Relaxed crystal structures

Ca15Eu(O2)16 (I4/mmm), relaxed in r2SCAN:
{"group": "I4/mmm", "cell": {"a": 9.297, "c": 13.422}, "sites": [["Eu", "2a", 0, 0, 0], ["Ca", "2b", 0, 0, 0.5], ["Ca", "4c", 0, 0.5, 0], ["Ca", "8h", 0.2518, 0.2518, 0], ["Ca", "16n", 0, 0.2501, 0.2521], ["O", "4e", 0, 0, 0.1925], ["O", "4e", 0, 0, 0.3064], ["O", "8g", 0, 0.5, 0.1944], ["O", "16m", 0.2446, 0.2446, 0.1945], ["O", "16n", 0, 0.2573, 0.0558], ["O", "16n", 0, 0.2485, 0.4444]]}

NaCa13Cm(O2)15 (I4), relaxed in r2SCAN:
{"group": "I4", "cell": {"a": 7.806, "c": 18.238}, "sites": [["Cm", "2a", 0, 0, -0.0029], ["Na", "2a", 0, 0, 0.3268], ["Ca", "2a", 0, 0, 0.6671], ["Ca", "8c", 0.2069, 0.4413, -0.0014], ["Ca", "8c", 0.2095, 0.3766, 0.3318], ["Ca", "8c", 0.2041, 0.437, 0.6687], ["O", "2a", 0, 0, 0.1256], ["O", "2a", 0, 0, 0.206], ["O", "2a", 0, 0, 0.4513], ["O", "2a", 0, 0, 0.5327], ["O", "2a", 0, 0, 0.794], ["O", "2a", 0, 0, 0.8736], ["O", "8c", 0.2281, 0.3435, 0.1988], ["O", "8c", 0.193, 0.4471, 0.132], ["O", "8c", 0.1921, 0.4505, 0.5339], ["O", "8c", 0.2307, 0.3412, 0.469], ["O", "8c", 0.1455, 0.3692, 0.8739], ["O", "8c", 0.2032, 0.4276, 0.8004]]}

Ca15Eu(O2)16 (I4/mmm), relaxed in PBE0:
{"group": "I4/mmm", "cell": {"a": 9.312, "c": 13.611}, "sites": [["Eu", "2a", 0, 0, 0], ["Ca", "2b", 0, 0, 0.5], ["Ca", "4c", 0, 0.5, 0], ["Ca", "8h", 0.2517, 0.2517, 0], ["Ca", "16n", 0, 0.2506, 0.2518], ["O", "4e", 0, 0, 0.1955], ["O", "4e", 0, 0, 0.3037], ["O", "8g", 0, 0.5, 0.1959], ["O", "16m", 0.2445, 0.2445, 0.1961], ["O", "16n", 0, 0.2593, 0.0542], ["O", "16n", 0, 0.2476, 0.4459]]}

Ca15Eu(O2)16 (Amm2), relaxed in r2SCAN:
{"group": "Amm2", "cell": {"a": 9.388, "b": 13.159, "c": 9.396}, "sites": [["Eu", "2a", 0, 0, 0.0014], ["Ca", "2a", 0, 0, 0.4979], ["Ca", "2b", 0.5, 0, -0.0025], ["Ca", "2b", 0.5, 0, 0.5024], ["Ca", "4c", 0.2546, 0, 0.2519], ["Ca", "4c", 0.2497, 0, 0.7479], ["Ca", "4d", 0, 0.2508, 0.2513], ["Ca", "4e", 0.5, 0.2503, 0.2506], ["Ca", "8f", 0.2499, 0.2513, 0.0005], ["O", "4d", 0, 0.0566, 0.2571], ["O", "4d", 0, 0.0567, 0.7421], ["O", "4e", 0.5, 0.0566, 0.2513], ["O", "4e", 0.5, 0.0566, 0.7486], ["O", "8f", 0.2575, 0.0567, -0.0003], ["O", "8f", 0.2513, 0.0566, 0.5001], ["O", "4d", 0, 0.1915, 0.9814], ["O", "4d", 0, 0.1955, 0.5191], ["O", "4e", 0.5, 0.1964, 0.0194], ["O", "4e", 0.5, 0.1937, 0.4805], ["O", "8f", 0.2306, 0.1947, 0.2461], ["O", "8f", 0.2685, 0.1952, 0.7543]]}

Ca15Eu(O2)16 (C2), relaxed in r2SCAN:
{"group": "C2", "cell": {"a": 12.247, "b": 9.721, "c": 10.004, "beta": 87.52}, "sites": [["Eu", "2a", 0, 0.008, 0], ["Ca", "2a", 0, 0.4901, 0], ["Ca", "2b", 0, 0.99, 0.5], ["Ca", "2b", 0, 0.513, 0.5], ["Ca", "4c", 0.0028, 0.2645, 0.2704], ["Ca", "4c", -0.0006, 0.7389, 0.2317], ["Ca", "4c", 0.2433, 0.252, -0.0222], ["Ca", "4c", 0.2557, 0.2509, 0.5253], ["Ca", "4c", 0.2485, 0.0216, 0.2632], ["Ca", "4c", 0.2418, -0.0185, 0.7334], ["O", "4c", 0.0486, 0.2549, 0.0426], ["O", "4c", 0.0606, 0.7399, 0.9919], ["O", "4c", 0.0571, 0.9652, 0.2477], ["O", "4c", 0.0499, 0.0355, 0.7388], ["O", "4c", 0.0505, 0.75, 0.5385], ["O", "4c", 0.0602, 0.2604, 0.4897], ["O", "4c", 0.0493, 0.4939, 0.769], ["O", "4c", 0.064, 0.5166, 0.2755], ["O", "4c", 0.2049, 1.0019, -0.0385], ["O", "4c", 0.1955, 0.4899, -0.0424], ["O", "4c", 0.1919, 0.031, 0.4959], ["O", "4c", 0.1956, 0.4743, 0.5059], ["O", "4c", 0.2022, 0.2499, 0.2132], ["O", "4c", 0.1947, 0.2186, 0.7508], ["O", "4c", 0.1966, 0.7877, 0.2547], ["O", "4c", 0.1979, 0.7527, 0.7062]]}

CaO2 (Immm), no spin, relaxed in r2SCAN:
{"group": "Immm", "cell": {"a": 3.995, "b": 4.177, "c": 4.564}, "sites": [["Ca", "2a", 0, 0, 0], ["O", "4h", 0, 0.1785, 0.5]]}

Ca15Eu(O2)16 (Cm), relaxed in r2SCAN:
{"group": "Cm", "cell": {"a": 9.408, "b": 13.106, "c": 9.422, "beta": 90.03}, "sites": [["Eu", "2a", 0.0007, 0, -0.0007], ["Ca", "2a", 0.4984, 0, 0.0021], ["Ca", "2a", -0.002, 0, 0.5013], ["Ca", "2a", 0.5016, 0, 0.4978], ["Ca", "2a", 0.25, 0, 0.2544], ["Ca", "2a", 0.746, 0, 0.7492], ["Ca", "2a", 0.2534, 0, 0.7458], ["Ca", "2a", 0.7497, 0, 0.2506], ["Ca", "4b", 0.251, 0.2502, -0.002], ["Ca", "4b", 0.2504, 0.2499, 0.501], ["Ca", "4b", 0.0003, 0.2513, 0.2474], ["Ca", "4b", 0.0004, 0.2519, 0.7511], ["O", "4b", 0.2571, 0.0568, -0.0001], ["O", "4b", 0.7422, 0.0569, 0], ["O", "4b", 0, 0.0569, 0.2576], ["O", "4b", -0.0005, 0.0569, 0.7427], ["O", "4b", 0.2512, 0.0568, 0.4999], ["O", "4b", 0.7485, 0.0568, 0.5001], ["O", "4b", 0.4999, 0.0567, 0.2516], ["O", "4b", 0.4998, 0.0567, 0.7487], ["O", "4b", 0.984, 0.1915, 0.013], ["O", "4b", 0.516, 0.1955, 0.9875], ["O", "4b", 0.0138, 0.1966, 0.4814], ["O", "4b", 0.4863, 0.1942, 0.518], ["O", "4b", 0.2629, 0.1952, 0.2314], ["O", "4b", 0.7672, 0.1955, 0.7376], ["O", "4b", 0.2331, 0.1947, 0.763], ["O", "4b", 0.737, 0.1953, 0.267]]}

SrCa14Eu(O2)16 (Cm), relaxed in r2SCAN:
{"group": "Cm", "cell": {"a": 9.502, "b": 13.048, "c": 9.488, "beta": 90.1}, "sites": [["Eu", "2a", 0.0004, 0, -0.0012], ["Sr", "2a", 0.4988, 0, 0.0016], ["Ca", "2a", -0.0018, 0, 0.5013], ["Ca", "2a", 0.5018, 0, 0.4986], ["Ca", "2a", 0.2485, 0, 0.2565], ["Ca", "2a", 0.7475, 0, 0.7467], ["Ca", "2a", 0.252, 0, 0.7434], ["Ca", "2a", 0.7518, 0, 0.2532], ["Ca", "4b", 0.2508, 0.2505, -0.0002], ["Ca", "4b", 0.2501, 0.2496, 0.4997], ["Ca", "4b", 0.0003, 0.2499, 0.2466], ["Ca", "4b", 0.0002, 0.2499, 0.7526], ["O", "4b", 0.2485, 0.0571, 0], ["O", "4b", 0.7512, 0.0572, -0.0001], ["O", "4b", 0.0003, 0.0571, 0.2579], ["O", "4b", -0.0004, 0.057, 0.7415], ["O", "4b", 0.2497, 0.057, 0.4999], ["O", "4b", 0.7504, 0.057, 0.5], ["O", "4b", 0.5003, 0.0571, 0.2599], ["O", "4b", 0.4998, 0.0571, 0.7406], ["O", "4b", 0.9816, 0.1917, 0.0123], ["O", "4b", 0.5177, 0.1955, 0.9882], ["O", "4b", 0.0142, 0.1958, 0.4774], ["O", "4b", 0.4861, 0.1963, 0.5221], ["O", "4b", 0.2672, 0.1951, 0.2326], ["O", "4b", 0.7672, 0.1959, 0.7346], ["O", "4b", 0.2331, 0.1948, 0.7673], ["O", "4b", 0.7327, 0.1957, 0.2651]]}
